Relaxed structures: I-43m Pd16S7(110) on Cmcm SnSe(010)

2 cells of Pd16S7(110) on 6 of SnSe(010), with [001] along [100]; the film is strained by +0.1% and −5.0% in the plane and +3.4% along its normal. The learned potential PET-MAD placed the film on the substrate, for up to three pairs of terminations. DFT then relaxed up to 6 Å on each side of the interface, with the rest of the substrate held and the rest of the film rigid, and the same atoms of each slab alone.

The interface (64 Pd, 28 S, 48 Se and 48 Sn atoms), relaxed in r2SCAN+rVV10:
188
Lattice="0 8.5105 0 -12.6852 0 0 0 0 48" pbc="T T F"
Sn -11.764 4.089 6.926
Sn -7.536 4.089 6.926
Sn -3.308 4.089 6.926
Sn -11.764 8.344 6.926
Sn -7.536 8.344 6.926
Sn -3.308 8.344 6.926
Se -9.493 2.057 7.172
Se -5.265 2.057 7.172
Se -1.036 2.057 7.172
Se -9.493 6.312 7.172
Se -5.265 6.312 7.172
Se -1.036 6.312 7.172
Se -11.612 4.179 9.627
Se -7.384 4.179 9.627
Se -3.156 4.179 9.627
Se -11.612 8.434 9.627
Se -7.384 8.434 9.627
Se -3.156 8.434 9.627
Sn -9.666 1.94 9.875
Sn -5.438 1.94 9.875
Sn -1.209 1.94 9.875
Sn -9.666 6.195 9.875
Sn -5.438 6.195 9.875
Sn -1.209 6.195 9.875
Sn -11.628 2.128 12.863
Sn -7.4 2.128 12.863
Sn -3.171 2.128 12.863
Sn -11.628 6.383 12.863
Sn -7.4 6.383 12.863
Sn -3.171 6.383 12.863
Se -9.514 0 13.109
Se -5.285 0 13.109
Se -1.057 0 13.109
Se -9.514 4.255 13.109
Se -5.285 4.255 13.109
Se -1.057 4.255 13.109
Se -11.628 2.128 15.569
Se -7.4 2.128 15.569
Se -3.171 2.128 15.569
Se -11.628 6.383 15.569
Se -7.4 6.383 15.569
Se -3.171 6.383 15.569
Sn -9.514 0 15.815
Sn -5.285 0 15.815
Sn -1.057 0 15.815
Sn -9.514 4.255 15.815
Sn -5.285 4.255 15.815
Sn -1.057 4.255 15.815
Sn -11.628 0 18.732
Sn -7.4 0 18.732
Sn -3.171 0 18.732
Sn -11.628 4.255 18.732
Sn -7.4 4.255 18.732
Sn -3.171 4.255 18.732
Se -9.514 2.128 18.978
Se -5.285 2.128 18.978
Se -1.057 2.128 18.978
Se -9.514 6.383 18.978
Se -5.285 6.383 18.978
Se -1.057 6.383 18.978
Se -11.628 0 21.438
Se -7.4 0 21.438
Se -3.171 0 21.438
Se -11.628 4.255 21.438
Se -7.4 4.255 21.438
Se -3.171 4.255 21.438
Sn -9.514 2.128 21.684
Sn -5.285 2.128 21.684
Sn -1.057 2.128 21.684
Sn -9.514 6.383 21.684
Sn -5.285 6.383 21.684
Sn -1.057 6.383 21.684
Sn -11.531 2.589 24.45
Sn -3.113 2.625 24.542
Sn -2.846 6.705 24.52
Sn -7.539 6.823 24.516
Sn -7.328 2.547 24.567
Se -5.364 0.114 24.688
Sn -11.481 6.886 24.727
Se -0.919 0.07 25.034
Se -9.482 0.251 24.968
Se -5.204 4.364 24.97
Se -9.443 4.369 25.116
Se -1.114 4.485 25.114
Se -11.754 2.406 27.093
Se -3.254 1.783 27.169
Se -7.257 6.439 27.26
Se -3.312 6.466 27.286
Sn -5.219 8.306 27.26
Se -6.968 2.142 27.375
Se -11.345 6.985 27.636
Sn -5.318 4.447 27.775
Sn -0.903 0.511 27.931
Sn -9.748 4.39 27.89
Sn -9.553 0.799 28.037
Sn -1.13 4.409 27.967
Pd -9.075 6.812 29.042
Pd -1.835 6.899 29.236
Pd -2.96 3.024 29.257
Pd -5.808 0.963 29.422
Pd -8.117 3.011 29.387
Pd -11.788 5.267 29.361
S -11.899 3.089 30.236
S -5.552 7.337 30.223
Pd -11.939 7.887 30.165
Pd -5.511 3.62 30.269
Pd -0.89 1.555 30.547
Pd -10.261 1.54 30.613
Pd -3.939 5.789 30.642
Pd -7.155 5.769 30.653
S -8.72 8.423 30.974
S -2.435 8.467 30.975
S -2.406 4.237 31.114
S -8.744 4.291 31.185
Pd -3.993 1.521 31.606
Pd -7.189 1.506 31.719
Pd -10.34 5.844 31.715
Pd -0.804 5.793 31.681
Pd -11.902 3.692 32.423
S -11.952 7.292 32.425
Pd -5.554 7.948 32.404
S -5.578 2.955 32.491
Pd -11.944 1.061 32.781
Pd -1.857 2.853 32.81
Pd -8.172 7.16 32.798
Pd -2.927 7.181 32.787
Pd -9.288 2.882 32.851
Pd -5.547 5.308 32.852
Pd -1.387 5.074 34.438
S -3.591 5.727 34.426
Pd -10.447 7.662 34.395
Pd -0.694 7.659 34.41
S -5.563 0.165 34.531
Pd -7.736 0.824 34.469
Pd -3.392 0.819 34.464
S -9.953 1.436 34.47
S -1.183 1.456 34.473
Pd -7.027 3.411 34.454
Pd -4.09 3.405 34.455
S -11.899 4.44 34.541
Pd -9.727 5.087 34.476
S -7.517 5.738 34.46
Pd -11.925 1.096 35.989
Pd -5.582 5.351 35.989
Pd -9.248 2.905 36.09
Pd -1.87 2.939 36.105
Pd -8.213 7.195 36.105
Pd -2.905 7.16 36.09
S -5.56 3.073 36.561
S -11.902 7.328 36.561
Pd -11.899 3.676 36.654
Pd -5.556 7.931 36.654
Pd -7.149 1.553 37.209
Pd -3.965 1.556 37.2
Pd -10.307 5.812 37.2
Pd -0.807 5.808 37.209
S -8.759 0.061 37.788
S -2.363 0.053 37.765
S -8.706 4.308 37.765
S -2.417 4.317 37.788
Pd -10.346 1.602 38.241
Pd -0.786 1.601 38.246
Pd -7.129 5.856 38.246
Pd -4.003 5.858 38.241
Pd -5.564 3.745 38.844
Pd -11.906 8 38.844
S -11.905 3.144 38.919
S -5.563 7.4 38.919
Pd -8.135 2.87 39.432
Pd -2.997 2.864 39.442
Pd -9.34 7.12 39.442
Pd -1.792 7.126 39.432
Pd -5.561 1.172 39.475
Pd -11.904 5.427 39.475
Pd -10.444 3.423 40.74
Pd -0.685 3.423 40.736
Pd -7.027 7.678 40.736
Pd -4.101 7.678 40.74
Pd -9.746 0.873 40.9
Pd -1.391 0.872 40.902
Pd -7.734 5.127 40.902
Pd -3.403 5.129 40.9
S -11.91 0.184 41.032
S -5.568 4.439 41.032
S -7.499 1.399 41.08
S -3.636 1.397 41.09
S -9.978 5.652 41.09
S -1.156 5.655 41.08

The strained slab of I-43m Pd16S7(110) alone (64 Pd and 28 S atoms), relaxed in r2SCAN+rVV10:
92
Lattice="0 8.5105 0 -12.6852 0 0 0 0 25.6" pbc="T T F"
Pd -5.542 1.165 7.067
Pd -3.067 2.539 7.121
Pd -7.93 2.69 7.123
Pd -11.884 5.421 7.067
Pd -9.409 6.795 7.121
Pd -1.587 6.946 7.123
S -11.837 3.193 7.308
S -5.494 7.448 7.308
Pd -5.466 3.688 7.897
Pd -11.808 7.943 7.897
Pd -0.682 1.643 7.996
Pd -10.292 1.656 7.962
Pd -7.024 5.898 7.996
Pd -3.949 5.911 7.962
S -8.68 0.121 8.221
S -2.381 0.203 8.233
S -2.338 4.376 8.221
S -8.724 4.458 8.233
Pd -7.131 1.473 9.339
Pd -0.788 5.728 9.339
Pd -3.96 1.49 9.395
Pd -10.303 5.745 9.395
Pd -11.873 3.581 9.628
Pd -5.53 7.836 9.628
S -5.559 2.985 10.043
S -11.901 7.24 10.043
Pd -1.841 3.037 10.068
Pd -9.219 3.057 10.057
Pd -8.184 7.292 10.068
Pd -2.876 7.313 10.057
Pd -11.855 1.027 10.302
Pd -5.512 5.282 10.302
S -9.826 1.545 11.732
S -3.484 5.8 11.732
S -5.529 0.015 11.84
S -1.228 1.558 11.763
Pd -7.071 3.444 11.838
Pd -4.005 3.442 11.843
S -11.871 4.27 11.84
S -7.571 5.814 11.763
Pd -10.347 7.697 11.843
Pd -0.728 7.699 11.838
Pd -7.659 0.812 11.908
Pd -3.397 0.807 11.934
Pd -9.74 5.062 11.934
Pd -1.316 5.068 11.908
Pd -11.9 1.093 13.376
Pd -5.558 5.348 13.376
Pd -9.223 2.903 13.477
Pd -1.846 2.937 13.492
Pd -8.188 7.192 13.492
Pd -2.881 7.158 13.477
S -5.535 3.07 13.947
S -11.878 7.326 13.947
Pd -11.874 3.673 14.041
Pd -5.532 7.928 14.041
Pd -7.124 1.55 14.596
Pd -3.94 1.554 14.587
Pd -10.283 5.809 14.587
Pd -0.782 5.805 14.596
S -8.735 0.059 15.174
S -2.338 0.05 15.152
S -8.681 4.306 15.152
S -2.392 4.314 15.174
Pd -10.321 1.6 15.628
Pd -0.761 1.598 15.633
Pd -7.104 5.853 15.633
Pd -3.979 5.855 15.628
Pd -5.539 3.742 16.231
Pd -11.882 7.998 16.231
S -11.881 3.142 16.306
S -5.538 7.397 16.306
Pd -8.11 2.868 16.819
Pd -2.973 2.862 16.829
Pd -9.315 7.117 16.829
Pd -1.768 7.123 16.819
Pd -5.536 1.17 16.861
Pd -11.879 5.425 16.861
Pd -10.419 3.42 18.127
Pd -0.66 3.421 18.123
Pd -7.003 7.676 18.123
Pd -4.076 7.676 18.127
Pd -9.721 0.871 18.287
Pd -1.367 0.87 18.289
Pd -7.709 5.125 18.289
Pd -3.378 5.126 18.287
S -11.886 0.181 18.419
S -5.543 4.436 18.419
S -7.474 1.397 18.467
S -3.611 1.395 18.476
S -9.953 5.65 18.476
S -1.131 5.652 18.467

The interface (64 Pd, 28 S, 48 Se and 48 Sn atoms), relaxed in r2SCAN+rVV10:
188
Lattice="0 8.5105 0 -12.6852 0 0 0 0 48" pbc="T T F"
Sn -11.764 4.089 6.781
Sn -7.536 4.089 6.781
Sn -3.308 4.089 6.781
Sn -11.764 8.344 6.781
Sn -7.536 8.344 6.781
Sn -3.308 8.344 6.781
Se -9.493 2.057 7.027
Se -5.265 2.057 7.027
Se -1.036 2.057 7.027
Se -9.493 6.312 7.027
Se -5.265 6.312 7.027
Se -1.036 6.312 7.027
Se -11.612 4.179 9.482
Se -7.384 4.179 9.482
Se -3.156 4.179 9.482
Se -11.612 8.434 9.482
Se -7.384 8.434 9.482
Se -3.156 8.434 9.482
Sn -9.666 1.94 9.73
Sn -5.438 1.94 9.73
Sn -1.209 1.94 9.73
Sn -9.666 6.195 9.73
Sn -5.438 6.195 9.73
Sn -1.209 6.195 9.73
Sn -11.628 2.128 12.718
Sn -7.4 2.128 12.718
Sn -3.171 2.128 12.718
Sn -11.628 6.383 12.718
Sn -7.4 6.383 12.718
Sn -3.171 6.383 12.718
Se -9.514 0 12.964
Se -5.285 0 12.964
Se -1.057 0 12.964
Se -9.514 4.255 12.964
Se -5.285 4.255 12.964
Se -1.057 4.255 12.964
Se -11.628 2.128 15.424
Se -7.4 2.128 15.424
Se -3.171 2.128 15.424
Se -11.628 6.383 15.424
Se -7.4 6.383 15.424
Se -3.171 6.383 15.424
Sn -9.514 0 15.67
Sn -5.285 0 15.67
Sn -1.057 0 15.67
Sn -9.514 4.255 15.67
Sn -5.285 4.255 15.67
Sn -1.057 4.255 15.67
Sn -11.628 0 18.587
Sn -7.4 0 18.587
Sn -3.171 0 18.587
Sn -11.628 4.255 18.587
Sn -7.4 4.255 18.587
Sn -3.171 4.255 18.587
Se -9.514 2.128 18.833
Se -5.285 2.128 18.833
Se -1.057 2.128 18.833
Se -9.514 6.383 18.833
Se -5.285 6.383 18.833
Se -1.057 6.383 18.833
Se -11.628 0 21.292
Se -7.4 0 21.292
Se -3.171 0 21.292
Se -11.628 4.255 21.292
Se -7.4 4.255 21.292
Se -3.171 4.255 21.292
Sn -9.514 2.128 21.539
Sn -5.285 2.128 21.539
Sn -1.057 2.128 21.539
Sn -9.514 6.383 21.539
Sn -5.285 6.383 21.539
Sn -1.057 6.383 21.539
Sn -11.524 6.805 24.332
Sn -11.53 2.62 24.353
Sn -7.234 6.849 24.469
Sn -3.129 6.856 24.469
Se -9.401 0.157 24.556
Se -0.963 0.161 24.559
Sn -7.177 2.642 24.565
Sn -3.179 2.644 24.564
Se -5.185 0.199 24.825
Se -5.181 4.443 24.897
Se -9.417 4.402 24.995
Se -0.952 4.404 24.998
Se -11.523 2.236 26.997
Se -11.523 6.765 27.076
Sn -9.45 0.45 27.247
Sn -0.904 0.453 27.248
Se -7.439 6.717 27.253
Se -2.911 6.723 27.253
Se -7.41 2.24 27.362
Se -2.943 2.24 27.362
Sn -9.444 4.946 27.686
Sn -0.908 4.949 27.69
Sn -5.174 0.482 27.823
Sn -5.17 4.926 28.178
S -9.536 8.329 29.848
S -0.802 8.333 29.838
Pd -6.602 1.798 29.93
Pd -3.726 1.798 29.933
Pd -9.384 3.501 29.932
Pd -0.943 3.505 29.934
Pd -7.302 7.697 29.911
Pd -3.035 7.696 29.91
S -11.507 2.622 30.046
S -7.103 4.118 30.039
S -3.225 4.117 30.038
S -5.168 6.857 30.048
Pd -10.041 6.084 30.1
Pd -0.282 6.091 30.096
Pd -8.899 1.322 31.476
Pd -1.424 1.323 31.476
Pd -5.159 3.741 31.518
Pd -11.498 8.032 31.497
Pd -7.781 5.595 31.616
Pd -2.54 5.595 31.611
S -5.165 1.48 31.926
S -11.509 5.767 32.066
Pd -11.502 2.112 32.253
Pd -5.159 6.312 32.272
Pd -6.753 8.492 32.608
Pd -3.574 8.498 32.603
Pd -9.91 4.235 32.671
Pd -0.419 4.228 32.675
S -8.338 2.706 33.182
S -1.982 2.691 33.196
S -1.977 7.039 33.24
S -8.339 7.025 33.258
Pd -9.932 0.002 33.786
Pd -0.375 0.001 33.779
Pd -6.744 4.207 33.771
Pd -3.564 4.209 33.776
Pd -5.154 2.051 34.241
Pd -11.497 6.32 34.299
S -11.498 1.498 34.496
S -5.156 5.715 34.503
Pd -7.809 1.32 34.867
Pd -2.503 1.289 34.877
Pd -8.846 5.544 34.877
Pd -1.466 5.575 34.867
Pd -11.519 3.736 34.98
Pd -5.176 7.991 34.98
Pd -7.299 3.47 36.448
Pd -3.024 3.464 36.45
Pd -9.367 7.719 36.45
Pd -0.957 7.725 36.448
Pd -9.927 1.849 36.518
Pd -0.402 1.856 36.537
S -5.16 2.665 36.498
Pd -6.745 6.111 36.537
Pd -3.584 6.104 36.518
S -11.503 6.92 36.498
S -9.471 4.188 36.62
S -0.856 4.198 36.612
S -3.128 8.443 36.62
S -7.198 8.453 36.612
Pd -11.52 3.672 38.053
Pd -5.178 7.927 38.053
S -11.49 1.393 38.272
Pd -7.803 1.441 38.312
Pd -2.52 1.425 38.319
S -5.147 5.649 38.272
Pd -8.863 5.68 38.319
Pd -1.46 5.696 38.312
Pd -5.16 1.946 38.69
Pd -11.503 6.202 38.69
Pd -3.604 4.146 38.989
Pd -6.697 4.152 38.972
Pd -9.947 8.401 38.989
Pd -0.355 8.407 38.972
S -8.225 2.824 40.186
S -2.107 2.779 40.202
S -8.449 7.034 40.202
S -1.883 7.08 40.186
Pd -9.98 4.197 40.361
Pd -0.399 4.21 40.381
Pd -6.741 8.465 40.381
Pd -3.637 8.453 40.361
Pd -11.538 2.011 40.455
Pd -5.195 6.266 40.455
S -5.184 1.503 40.994
S -11.526 5.758 40.994
Pd -1.277 0.92 41.217
Pd -9.08 1.008 41.214
Pd -5.149 3.738 41.234
Pd -7.62 5.175 41.217
Pd -2.737 5.263 41.214
Pd -11.492 7.994 41.234

The strained slab of I-43m Pd16S7(110) alone (64 Pd and 28 S atoms), relaxed in r2SCAN+rVV10:
92
Lattice="0 8.5105 0 -12.6852 0 0 0 0 25.6" pbc="T T F"
S -11.495 3.05 7.051
S -7.061 4.081 7.089
S -3.243 4.072 7.093
S -5.152 7.305 7.051
S -9.586 8.327 7.093
S -0.719 8.336 7.09
Pd -9.299 3.55 7.271
Pd -1.004 3.552 7.275
Pd -7.347 7.808 7.276
Pd -2.957 7.805 7.271
Pd -6.617 1.88 7.497
Pd -3.698 1.872 7.497
Pd -10.041 6.127 7.497
Pd -0.274 6.135 7.497
Pd -5.151 3.9 8.702
Pd -11.494 8.155 8.702
Pd -8.949 1.267 8.753
Pd -1.363 1.268 8.754
Pd -7.705 5.524 8.754
Pd -2.606 5.522 8.753
Pd -11.496 2.243 9.23
Pd -5.154 6.498 9.231
S -5.161 1.601 9.314
S -11.503 5.856 9.314
Pd -6.728 0.03 9.936
Pd -3.591 0.036 9.933
Pd -9.933 4.291 9.933
Pd -0.385 4.285 9.936
S -8.376 2.729 10.437
S -2.034 6.985 10.437
S -1.934 2.715 10.451
S -8.276 6.97 10.451
Pd -6.767 4.246 10.991
Pd -3.53 4.247 10.998
Pd -9.873 8.502 10.997
Pd -0.424 8.501 10.991
S -11.492 1.549 11.476
Pd -5.15 2.134 11.546
S -5.15 5.805 11.476
Pd -11.493 6.389 11.546
Pd -2.499 1.32 12.128
Pd -7.805 1.351 12.117
Pd -8.842 5.575 12.128
Pd -1.462 5.606 12.117
Pd -11.514 3.767 12.23
Pd -5.172 8.023 12.23
S -5.156 2.696 13.748
Pd -7.295 3.501 13.698
Pd -3.02 3.495 13.7
S -11.498 6.952 13.748
Pd -9.363 7.75 13.7
Pd -0.952 7.756 13.698
Pd -9.922 1.88 13.769
Pd -0.398 1.887 13.788
Pd -6.74 6.142 13.788
Pd -3.58 6.135 13.769
S -9.466 4.219 13.87
S -0.851 4.229 13.862
S -7.194 8.484 13.862
S -3.124 8.474 13.87
Pd -11.516 3.703 15.303
Pd -5.173 7.959 15.303
S -11.485 1.425 15.522
S -5.143 5.68 15.522
Pd -7.798 1.472 15.562
Pd -2.515 1.456 15.569
Pd -8.858 5.712 15.569
Pd -1.456 5.727 15.562
Pd -5.156 1.978 15.94
Pd -11.499 6.233 15.94
Pd -6.693 4.183 16.222
Pd -3.6 4.177 16.239
Pd -9.942 8.432 16.239
Pd -0.35 8.438 16.222
S -8.221 2.856 17.436
S -1.879 7.111 17.436
S -2.103 2.81 17.452
S -8.445 7.065 17.452
Pd -9.975 4.229 17.611
Pd -0.395 4.241 17.631
Pd -6.737 8.496 17.631
Pd -3.633 8.484 17.611
Pd -11.534 2.042 17.705
Pd -5.191 6.297 17.705
S -5.179 1.534 18.244
S -11.522 5.79 18.244
Pd -9.075 1.039 18.464
Pd -1.273 0.951 18.468
Pd -5.145 3.769 18.484
Pd -7.615 5.206 18.468
Pd -2.733 5.295 18.464
Pd -11.487 8.025 18.484
